Relaxed point defects in Mg2ZnS3 (Cc)

Each is one defect in a periodic cell, named by the atoms that it adds and removes. Nearby atoms may have rearranged, and its site needn't be the most stable one. Unless it was free, the lattice is the bulk crystal's, which may come from another functional.

One Zn vacancy (Mg20S30Zn9), relaxed in r2SCAN:
59
Lattice="-9.0769 0 6.4242 -7.9747 -5.9173 -6.4317 15.9494 0 12.8633" pbc="T T T"
Zn -5.829 -4.918 -3.294
S -3.611 -4.809 -2.606
S -10.297 -4.952 -2.461
S -0.82 -5.521 -0.291
Mg -3.356 -5.04 -0.234
Mg -10.223 -4.931 -0.036
Mg -6.759 -2.978 -0.016
S -1.165 -1.228 0.742
S -14.817 -5.04 0.793
S -7.924 -4.976 0.84
S -4.415 -3.017 0.751
Mg -11.398 -2.838 3.147
Zn -7.954 -4.732 3.151
Mg -4.561 -2.961 3.193
Mg 2.252 -2.888 3.168
Mg -1.136 -1.009 3.174
S -9.048 -2.814 3.812
Zn -1.128 -4.983 3.85
S -5.777 -4.919 3.981
S 1.109 -4.89 4.035
S 4.549 -2.994 3.971
S -5.643 -0.926 4.043
S -2.251 -3.027 4.052
S 1.133 -0.918 4.089
Mg -8.997 -3.131 6.19
Mg 4.633 -3.058 6.439
Zn -5.71 -0.986 6.404
Mg -5.668 -5.035 6.456
Mg 7.87 -5.016 6.459
Mg 1.171 -4.826 6.513
Mg -2.251 -2.952 6.52
Zn 1.182 -0.95 6.455
S 6.865 -3.004 7.177
S -6.77 -2.943 7.159
S -3.475 -0.975 7.181
S 3.417 -1.019 7.16
S -3.334 -4.994 7.279
S 3.455 -5.05 7.302
S 0.033 -2.792 7.393
Mg 6.838 -2.973 9.529
Zn -3.414 -4.923 9.637
Mg 3.38 -0.973 9.601
Mg 10.238 -1.011 9.572
Mg -3.579 -0.903 9.594
Zn 3.44 -4.943 9.653
Mg -0.027 -2.785 9.905
S -1.204 -4.832 10.426
S 2.325 -3.008 10.443
S 9.102 -3.007 10.429
S 5.686 -0.973 10.499
S 12.522 -0.872 10.528
S -1.362 -0.451 10.69
Mg 2.278 -2.97 12.91
Zn 5.723 -0.993 12.896
Zn 12.559 -1.023 12.873
S 4.635 -2.911 13.592
S 1.149 -1.029 13.638
S 7.978 -0.951 13.564
Mg 8.036 -0.802 15.995
